Relaxed surfaces of Hf2Ta2Al3 (P6/mmm)

Miller indices refer to the conventional cell with roughly a = 5.2 Å, c = 5.3 Å. A slab's termination, or an adsorbate's site, needn't be the most stable one. Unless it was free, the lattice is the bulk crystal's, which may come from another functional.

A (0001) slab with H added as an adsorbate (Al6HHf4Ta4), relaxed in r2SCAN with the first 10 atoms held:
15
Lattice="5.2046 0 0 -2.6023 4.5073 0 0 0 24.1903" pbc="T T F"
Al 2.602 0 6.327
Al -1.301 2.254 6.327
Al 1.301 2.254 6.327
Ta 0 0 7.503
Hf 2.602 1.502 8.894
Hf 0 3.005 8.894
Ta 0 0 10.151
Al 2.602 0 11.539
Al -1.301 2.254 11.539
Al 1.301 2.254 11.539
Ta -2.595 4.495 12.935
Hf 2.569 1.5 14.178
Hf 0.018 3.033 14.178
Ta -0.13 0.225 15.373
H -1.112 1.926 15.544

A (0001) slab with H added as an adsorbate (Al6HHf4Ta4), relaxed in r2SCAN with the first 10 atoms held:
15
Lattice="5.2046 0 0 -2.6023 4.5073 0 0 0 24.1903" pbc="T T F"
Al 2.602 0 6.327
Al -1.301 2.254 6.327
Al 1.301 2.254 6.327
Ta 0 0 7.503
Hf 2.602 1.502 8.894
Hf 0 3.005 8.894
Ta 0 0 10.151
Al 2.602 0 11.539
Al -1.301 2.254 11.539
Al 1.301 2.254 11.539
Ta 0 0 12.938
Hf 2.598 1.5 14.191
Hf 0.005 3.008 14.191
Ta 0 0 15.376
H -1.301 2.254 15.612
